Relaxed structures from a DFT study of these cases:
- the Ti-Cl pair (Ti on Cu's site and Cl on Cu's site) in Cu (Fm-3m); 108-site supercell
- Ti on Cu's site in Cu (Fm-3m); 108-site supercell
- Cl on Cu's site in Cu (Fm-3m); 108-site supercell

They can include metastable forms, forms that only their symmetry keeps from distorting, and reference structures, such as a clean host or a free molecule. Many lattices were held, and may come from another functional. Learned potentials proposed many of the starting structures, and made any amorphous part.

A supercell with Ti in place of Cu and Cl in place of Cu (1 Cl, 106 Cu and 1 Ti atoms), relaxed in r2SCAN:
108
Lattice="0 0 10.7158 10.7158 0 0 0 10.7158 0" pbc="T T T"
Cu 3.578 0.006 0
Ti 7.119 0.025 0
Cu 0.049 0.054 0
Cu 1.804 1.805 0
Cu 5.321 1.822 0
Cu 8.955 1.831 0
Cu 0.019 3.587 0
Cu 3.557 3.586 0
Cu 7.138 3.566 0
Cu 1.805 5.339 0
Cu 5.339 5.34 0
Cu 8.928 5.352 0
Cu 0.056 7.088 0
Cu 3.557 7.125 0
Cu 7.09 7.094 0
Cu 1.792 8.931 0
Cu 5.313 8.905 0
Cl 8.777 9.082 0
Cu 1.789 0.008 1.793
Cu 5.323 0.007 1.824
Cu 0.019 1.81 1.802
Cu 3.563 1.797 1.796
Cu 7.137 1.821 1.824
Cu 1.793 3.576 1.793
Cu 5.347 3.581 1.796
Cu 8.935 3.583 1.799
Cu 0.013 5.347 1.791
Cu 3.567 5.351 1.793
Cu 7.136 5.354 1.793
Cu 1.797 7.131 1.791
Cu 5.334 7.125 1.802
Cu 8.943 7.077 1.849
Cu 0.067 8.916 1.849
Cu 3.561 8.925 1.799
Cu 8.973 0.089 1.922
Cu 7.055 8.887 1.922
Cu 0.03 0.002 3.605
Cu 3.551 0.01 3.589
Cu 7.133 0.011 3.591
Cu 1.793 1.798 3.579
Cu 5.342 1.802 3.586
Cu 8.937 1.83 3.617
Cu 0.017 3.578 3.579
Cu 3.567 3.577 3.578
Cu 7.134 3.593 3.589
Cu 8.939 5.332 3.596
Cu 1.793 5.351 3.576
Cu 5.346 5.351 3.579
Cu 0.016 7.128 3.58
Cu 3.566 7.127 3.579
Cu 7.142 7.114 3.605
Cu 1.812 8.921 3.596
Cu 5.314 8.923 3.617
Cu 8.944 8.915 3.604
Cu 1.794 0.006 5.358
Cu 5.342 0.014 5.358
Cu 8.932 0.007 5.358
Cu 0.018 1.799 5.358
Cu 3.565 1.801 5.358
Cu 7.13 1.802 5.358
Cu 1.796 3.576 5.358
Cu 5.343 3.579 5.358
Cu 8.936 3.585 5.358
Cu 0.019 5.349 5.358
Cu 3.568 5.348 5.358
Cu 7.138 5.35 5.358
Cu 1.795 7.125 5.358
Cu 5.345 7.125 5.358
Cu 8.946 7.121 5.358
Cu 0.023 8.914 5.358
Cu 3.559 8.923 5.358
Cu 7.136 8.927 5.358
Cu 0.03 0.002 7.11
Cu 3.551 0.01 7.126
Cu 7.133 0.011 7.125
Cu 1.793 1.798 7.136
Cu 5.342 1.802 7.13
Cu 8.937 1.83 7.098
Cu 0.017 3.578 7.137
Cu 3.567 3.577 7.138
Cu 7.134 3.593 7.126
Cu 8.939 5.332 7.119
Cu 1.793 5.351 7.14
Cu 5.346 5.351 7.136
Cu 0.016 7.128 7.136
Cu 3.566 7.127 7.137
Cu 7.142 7.114 7.11
Cu 1.812 8.921 7.119
Cu 5.314 8.923 7.098
Cu 8.944 8.915 7.112
Cu 8.973 0.089 8.794
Cu 7.055 8.887 8.794
Cu 1.789 0.008 8.923
Cu 5.323 0.007 8.892
Cu 0.019 1.81 8.913
Cu 3.563 1.797 8.92
Cu 7.137 1.821 8.892
Cu 1.793 3.576 8.923
Cu 5.347 3.581 8.92
Cu 8.935 3.583 8.917
Cu 0.013 5.347 8.925
Cu 3.567 5.351 8.923
Cu 7.136 5.354 8.923
Cu 1.797 7.131 8.925
Cu 5.334 7.125 8.913
Cu 8.943 7.077 8.867
Cu 0.067 8.916 8.867
Cu 3.561 8.925 8.917

A supercell with Ti in place of Cu and Cl in place of Cu (1 Cl, 106 Cu and 1 Ti atoms), relaxed in r2SCAN:
108
Lattice="0 0 10.7158 10.7158 0 0 0 10.7158 0" pbc="T T T"
Cl 3.185 0 0
Ti 7.183 0 0
Cu 10.657 0 0
Cu 5.387 1.848 0
Cu 8.961 1.836 0
Cu 1.709 1.887 0
Cu 3.57 3.602 0
Cu 7.168 3.594 0
Cu 10.71 3.617 0
Cu 1.786 5.358 0
Cu 5.371 5.358 0
Cu 8.934 5.358 0
Cu 3.57 7.114 0
Cu 7.168 7.121 0
Cu 10.71 7.099 0
Cu 1.709 8.829 0
Cu 5.387 8.868 0
Cu 8.961 8.88 0
Cu 5.387 0 1.848
Cu 8.961 0 1.836
Cu 7.153 1.821 1.821
Cu 10.705 1.808 1.808
Cu 1.781 3.594 1.807
Cu 5.362 3.59 1.797
Cu 8.93 3.59 1.805
Cu 3.574 5.358 1.798
Cu 7.146 5.358 1.794
Cu 10.711 5.358 1.802
Cu 1.781 7.122 1.807
Cu 5.362 7.126 1.797
Cu 8.93 7.125 1.805
Cu 7.153 8.894 1.821
Cu 10.705 8.908 1.808
Cu 1.709 0 1.887
Cu 3.582 1.852 1.852
Cu 3.582 8.864 1.852
Cu 3.57 0 3.602
Cu 7.168 0 3.594
Cu 10.71 0 3.617
Cu 1.781 1.807 3.594
Cu 5.362 1.797 3.59
Cu 8.93 1.805 3.59
Cu 3.573 3.597 3.597
Cu 7.145 3.592 3.592
Cu 10.711 3.584 3.584
Cu 1.782 5.358 3.584
Cu 5.364 5.358 3.582
Cu 8.93 5.358 3.585
Cu 3.573 7.119 3.597
Cu 7.145 7.123 3.592
Cu 10.711 7.131 3.584
Cu 1.781 8.909 3.594
Cu 5.362 8.919 3.59
Cu 8.93 8.911 3.59
Cu 1.786 0 5.358
Cu 5.371 0 5.358
Cu 8.934 0 5.358
Cu 3.574 1.798 5.358
Cu 7.146 1.794 5.358
Cu 10.711 1.802 5.358
Cu 1.782 3.584 5.358
Cu 5.364 3.582 5.358
Cu 8.93 3.585 5.358
Cu 3.573 5.358 5.358
Cu 7.148 5.358 5.358
Cu 10.714 5.358 5.358
Cu 1.782 7.132 5.358
Cu 5.364 7.134 5.358
Cu 8.93 7.131 5.358
Cu 3.574 8.918 5.358
Cu 7.146 8.921 5.358
Cu 10.711 8.914 5.358
Cu 3.57 0 7.114
Cu 7.168 0 7.121
Cu 10.71 0 7.099
Cu 1.781 1.807 7.122
Cu 5.362 1.797 7.126
Cu 8.93 1.805 7.125
Cu 3.573 3.597 7.119
Cu 7.145 3.592 7.123
Cu 10.711 3.584 7.131
Cu 1.782 5.358 7.132
Cu 5.364 5.358 7.134
Cu 8.93 5.358 7.131
Cu 3.573 7.119 7.119
Cu 7.145 7.123 7.123
Cu 10.711 7.131 7.131
Cu 1.781 8.909 7.122
Cu 5.362 8.919 7.126
Cu 8.93 8.911 7.125
Cu 1.709 0 8.829
Cu 5.387 0 8.868
Cu 8.961 0 8.88
Cu 7.153 1.821 8.894
Cu 10.705 1.808 8.908
Cu 3.582 1.852 8.864
Cu 1.781 3.594 8.909
Cu 5.362 3.59 8.919
Cu 8.93 3.59 8.911
Cu 3.574 5.358 8.918
Cu 7.146 5.358 8.921
Cu 10.711 5.358 8.914
Cu 1.781 7.122 8.909
Cu 5.362 7.126 8.919
Cu 8.93 7.125 8.911
Cu 3.582 8.864 8.864
Cu 7.153 8.894 8.894
Cu 10.705 8.908 8.908

A supercell with Ti in place of Cu and Cl in place of Cu (1 Cl, 106 Cu and 1 Ti atoms), relaxed in r2SCAN:
108
Lattice="0 0 10.7158 10.7158 0 0 0 10.7158 0" pbc="T T T"
Cu 1.811 1.787 0.024
Cu 5.308 1.817 0.024
Cu 8.956 1.812 0.002
Cu 0.022 3.593 0.014
Cu 3.56 3.598 0.006
Cu 7.136 3.581 0.01
Cu 1.793 5.365 0.007
Cu 5.356 5.368 0.005
Cu 8.931 5.383 0.024
Cu 0.026 7.132 0.006
Cu 3.558 7.13 0.009
Cu 7.138 7.151 0.004
Cu 1.796 8.927 0.005
Cu 5.325 8.897 0.003
Cu 8.961 8.88 0.024
Cu 0.01 10.708 0.01
Cu 3.579 10.71 0.004
Ti 7.134 10.706 0.013
Cu 0.015 1.791 1.791
Cu 3.562 1.794 1.797
Cu 7.135 1.817 1.812
Cu 1.794 3.585 1.787
Cu 5.346 3.592 1.79
Cu 8.934 3.587 1.791
Cu 0.013 5.366 1.787
Cu 3.568 5.366 1.791
Cu 7.135 5.366 1.784
Cu 1.794 7.14 1.791
Cu 5.343 7.136 1.792
Cu 8.938 7.134 1.797
Cu 0.02 8.918 1.79
Cu 3.564 8.915 1.792
Cu 7.134 8.891 1.814
Cu 1.794 10.707 1.784
Cu 5.319 10.706 1.814
Cu 8.961 10.707 1.812
Cu 8.935 1.791 3.544
Cu 7.133 10.705 3.549
Cu 1.805 1.789 3.554
Cu 5.326 1.792 3.557
Cu 0.013 3.585 3.557
Cu 3.566 3.584 3.569
Cu 7.13 3.596 3.574
Cu 1.791 5.362 3.571
Cu 5.346 5.364 3.569
Cu 8.933 5.377 3.554
Cu 0.012 7.138 3.569
Cu 3.567 7.139 3.57
Cu 7.134 7.126 3.583
Cu 1.792 8.918 3.569
Cu 5.342 8.914 3.574
Cu 8.936 8.898 3.557
Cu 0.024 10.702 3.574
Cu 3.554 10.706 3.583
Cu 0.079 1.788 5.281
Cu 3.564 1.787 5.35
Cu 7.069 1.779 5.289
Cu 8.932 3.651 5.281
Cu 5.346 7.138 5.35
Cu 8.931 7.136 5.35
Cu 3.566 8.918 5.35
Cu 8.923 10.641 5.289
Cu 1.798 3.585 5.353
Cu 5.338 3.584 5.351
Cu 0.013 5.37 5.353
Cu 3.568 5.363 5.352
Cu 7.129 5.367 5.354
Cu 1.791 7.14 5.352
Cu 0.012 8.91 5.351
Cu 7.132 8.918 5.351
Cu 1.795 10.701 5.354
Cu 5.346 10.704 5.351
Cl 8.981 1.837 6.967
Cu 1.807 1.789 7.144
Cu 5.331 1.793 7.137
Cu 3.566 3.585 7.145
Cu 7.08 3.643 7.137
Cu 1.807 5.379 7.145
Cu 5.33 5.379 7.143
Cu 8.933 5.379 7.144
Cu 0.013 7.138 7.145
Cu 3.567 7.139 7.143
Cu 7.133 7.127 7.13
Cu 1.807 8.902 7.143
Cu 5.328 8.9 7.132
Cu 8.937 8.903 7.137
Cu 0.071 10.652 7.137
Cu 3.555 10.705 7.13
Cu 0.067 3.639 7.153
Cu 7.088 10.66 7.159
Cu 3.564 1.794 8.932
Cu 1.798 3.584 8.939
Cu 5.341 3.589 8.934
Cu 0.012 5.37 8.939
Cu 3.57 5.367 8.938
Cu 7.139 5.37 8.939
Cu 1.795 7.141 8.938
Cu 5.348 7.139 8.933
Cu 8.938 7.136 8.932
Cu 0.017 8.913 8.934
Cu 3.567 8.919 8.933
Cu 7.142 8.893 8.906
Cu 1.798 10.711 8.939
Cu 5.321 10.714 8.906
Cu 0.067 1.793 8.989
Cu 7.095 1.822 8.953
Cu 8.936 3.639 8.989
Cu 8.966 10.667 8.953
